Relaxed structures: Fm-3m Au(100) on Pnma SrCaSi(001)

14 cells of Au(100) on 3 of SrCaSi(001), with [012] along [1-10]; the film is strained by +2.8% and −2.3% in the plane and −0.4% along its normal. The learned potential PET-MAD placed the film on the substrate, for up to three pairs of terminations. DFT then relaxed up to 6 Å on each side of the interface, with the rest of the substrate held and the rest of the film rigid, and the same atoms of each slab alone.

The interface (Au84Ca30Si30Sr30), relaxed in r2SCAN+rVV10:
174
Lattice="4.911 8.0662 0 -9.8219 8.0662 0 0 0 48" pbc="T T F"
Sr -1.227 3.732 7.216
Sr -6.138 11.798 7.216
Sr -1.227 11.798 7.216
Ca -8.601 7.08 8.044
Ca -3.69 7.08 8.044
Ca 1.221 7.08 8.044
Si -8.595 10.04 8.03
Si -3.684 10.04 8.03
Si 1.227 10.04 8.03
Ca -1.228 1.132 9.494
Ca -6.139 9.198 9.494
Ca -1.228 9.198 9.494
Si -6.144 6.144 9.648
Si -1.233 6.144 9.648
Si 3.678 6.144 9.648
Sr -3.684 3.935 10.427
Sr 1.227 3.935 10.427
Sr -3.684 12.001 10.427
Sr -8.592 7.945 11.709
Sr -3.681 7.945 11.709
Sr 1.23 7.945 11.709
Si -1.228 2.153 12.382
Si -6.139 10.219 12.382
Si -1.228 10.219 12.382
Ca -6.139 5.225 12.673
Ca -1.228 5.225 12.673
Ca -6.139 13.291 12.673
Ca 1.228 2.841 14.022
Ca -3.683 10.907 14.022
Ca 1.228 10.907 14.022
Si -3.683 5.913 14.313
Si 1.228 5.913 14.313
Si -3.683 13.979 14.313
Sr -6.139 8.239 14.981
Sr -1.228 8.239 14.981
Sr 3.683 8.239 14.981
Sr -1.228 4.206 16.267
Sr -6.139 12.272 16.267
Sr -1.228 12.272 16.267
Si -8.594 9.946 16.934
Si -3.683 9.946 16.934
Si 1.228 9.946 16.934
Ca -3.683 6.874 17.226
Ca 1.228 6.874 17.226
Ca -3.683 14.94 17.226
Ca -1.228 1.192 18.575
Ca -6.139 9.258 18.575
Ca -1.228 9.258 18.575
Si -6.139 6.186 18.866
Si -1.228 6.186 18.866
Si 3.683 6.186 18.866
Sr -3.683 3.86 19.533
Sr 1.228 3.86 19.533
Sr -3.683 11.926 19.533
Sr -8.594 7.893 20.82
Sr -3.683 7.893 20.82
Sr 1.228 7.893 20.82
Si -1.228 2.153 21.487
Si -6.139 10.219 21.487
Si -1.228 10.219 21.487
Ca -6.139 5.225 21.779
Ca -1.228 5.225 21.779
Ca -6.139 13.291 21.779
Ca 1.228 2.841 23.127
Ca -3.683 10.907 23.127
Ca 1.228 10.907 23.127
Si -3.683 5.913 23.419
Si 1.228 5.913 23.419
Si -3.683 13.979 23.419
Sr 3.719 8.29 24.021
Sr -6.13 8.221 24.075
Sr -1.266 8.248 24.135
Sr -1.138 4.095 25.369
Sr -6.213 12.011 25.467
Sr -1.223 12.052 25.479
Si -8.613 9.805 25.975
Si -3.772 9.852 25.953
Si 1.34 9.963 26.041
Ca 1.346 6.93 26.201
Ca -3.81 14.777 26.222
Ca -3.673 6.959 26.434
Ca -1.142 0.965 27.869
Ca -6.484 8.769 27.949
Si -0.883 6.071 28.014
Si -6.444 5.705 28.203
Ca -0.828 9.251 28.21
Si -6.166 14.008 28.259
Sr -3.303 4.037 28.636
Sr -3.877 11.376 28.698
Sr 1.223 3.626 28.935
Au 1.352 6.796 29.04
Au -3.761 14.588 29.065
Au -2.777 7.068 29.172
Au -1.214 11.995 29.872
Au -5.405 6.868 30.097
Au -8.549 8.999 30.303
Au -6.058 12.582 30.297
Au 3.635 7.526 30.433
Au -1.307 2.308 30.537
Au -0.92 5.178 30.498
Au -5.772 9.655 30.611
Au -2.971 9.204 30.752
Au -0.272 7.993 30.874
Au 0.766 10.511 30.948
Au -2.836 13.677 31.688
Au 1.459 6.034 32.124
Au -3.879 11.206 32.343
Au 0.336 3.535 32.526
Au -5.183 4.766 32.451
Au 1.988 8.743 32.523
Au -2.469 4.068 32.551
Au -4.47 7.616 32.577
Au -7.201 8.169 32.622
Au -6.737 11.231 32.613
Au -5.491 13.925 32.636
Au -0.137 0.663 32.729
Au -1.814 6.863 32.744
Au -1.244 9.947 32.735
Au 0.752 10.942 34.53
Au -1.381 2.368 34.63
Au 2.136 4.768 34.612
Au -0.62 5.248 34.648
Au -6.206 6.413 34.586
Au 0.102 8.115 34.57
Au -5.498 9.383 34.58
Au -8.31 9.946 34.648
Au -2.057 11.72 34.611
Au -3.482 5.755 34.656
Au 2.943 7.481 34.693
Au -2.779 8.718 34.672
Au -4.844 12.206 34.714
Au -4.013 15.055 34.672
Au -0.271 0.656 36.672
Au 0.431 3.537 36.672
Au -2.375 4.113 36.672
Au -5.182 4.689 36.672
Au 1.132 6.418 36.672
Au -1.674 6.994 36.672
Au -4.48 7.57 36.672
Au -7.286 8.146 36.672
Au 1.834 9.299 36.672
Au -0.972 9.875 36.672
Au -3.779 10.451 36.672
Au -6.585 11.027 36.672
Au -3.077 13.332 36.672
Au -5.883 13.908 36.672
Au -1.329 2.377 38.731
Au 2.178 4.682 38.731
Au -0.628 5.258 38.731
Au -3.434 5.834 38.731
Au -6.24 6.41 38.731
Au 2.88 7.562 38.731
Au 0.074 8.139 38.731
Au -2.733 8.715 38.731
Au -5.539 9.291 38.731
Au -8.345 9.867 38.731
Au 0.775 11.019 38.731
Au -2.031 11.595 38.731
Au -4.837 12.172 38.731
Au -4.136 15.052 38.731
Au -0.274 0.649 40.761
Au 0.427 3.529 40.761
Au -2.379 4.106 40.761
Au -5.185 4.682 40.761
Au 1.129 6.41 40.761
Au -1.677 6.986 40.761
Au -4.484 7.562 40.761
Au -7.29 8.139 40.761
Au 1.831 9.291 40.761
Au -0.976 9.867 40.761
Au -3.782 10.443 40.761
Au -6.588 11.019 40.761
Au -3.08 13.324 40.761
Au -5.887 13.9 40.761

The strained slab of Fm-3m Au(100) alone (Au84), relaxed in r2SCAN+rVV10:
84
Lattice="4.911 8.0662 0 -9.8219 8.0662 0 0 0 24" pbc="T T F"
Au -1.285 2.368 6.889
Au 2.226 4.682 6.886
Au -0.583 5.258 6.889
Au -3.39 5.831 6.887
Au -6.197 6.41 6.886
Au 2.919 7.556 6.887
Au 0.116 8.138 6.889
Au -2.689 8.712 6.889
Au -5.494 9.288 6.887
Au -8.299 9.868 6.887
Au 0.82 11.015 6.887
Au -1.986 11.596 6.887
Au -4.789 12.175 6.889
Au -4.096 15.052 6.887
Au -0.242 0.645 8.92
Au 0.461 3.527 8.918
Au -2.346 4.102 8.917
Au -5.153 4.679 8.919
Au 1.161 6.407 8.921
Au -1.646 6.984 8.921
Au -4.452 7.56 8.921
Au -7.259 8.136 8.919
Au 1.862 9.287 8.921
Au -0.944 9.865 8.921
Au -3.75 10.442 8.918
Au -6.554 11.017 8.919
Au -3.048 13.323 8.92
Au -5.854 13.899 8.922
Au -1.299 2.377 10.976
Au 2.209 4.681 10.977
Au -0.597 5.257 10.977
Au -3.403 5.833 10.976
Au -6.209 6.41 10.977
Au 2.91 7.562 10.978
Au 0.103 8.139 10.978
Au -2.704 8.716 10.977
Au -5.509 9.291 10.976
Au -8.315 9.867 10.977
Au 0.806 11.02 10.977
Au -2 11.596 10.977
Au -4.806 12.171 10.977
Au -4.105 15.052 10.978
Au -0.251 0.649 13.025
Au 0.451 3.53 13.025
Au -2.355 4.106 13.025
Au -5.162 4.682 13.025
Au 1.153 6.411 13.025
Au -1.654 6.987 13.025
Au -4.46 7.563 13.025
Au -7.266 8.139 13.025
Au 1.854 9.292 13.025
Au -0.952 9.868 13.025
Au -3.758 10.444 13.025
Au -6.565 11.02 13.025
Au -3.057 13.325 13.025
Au -5.863 13.901 13.025
Au -1.309 2.37 15.084
Au 2.199 4.674 15.084
Au -0.608 5.251 15.084
Au -3.414 5.827 15.084
Au -6.22 6.403 15.084
Au 2.9 7.555 15.084
Au 0.094 8.131 15.084
Au -2.712 8.707 15.084
Au -5.519 9.284 15.084
Au -8.325 9.86 15.084
Au 0.795 11.012 15.084
Au -2.011 11.588 15.084
Au -4.817 12.165 15.084
Au -4.116 15.045 15.084
Au -0.254 0.641 17.114
Au 0.447 3.522 17.114
Au -2.359 4.098 17.114
Au -5.165 4.675 17.114
Au 1.149 6.403 17.114
Au -1.657 6.979 17.114
Au -4.463 7.555 17.114
Au -7.27 8.132 17.114
Au 1.851 9.284 17.114
Au -0.956 9.86 17.114
Au -3.762 10.436 17.114
Au -6.568 11.012 17.114
Au -3.06 13.317 17.114
Au -5.867 13.893 17.114
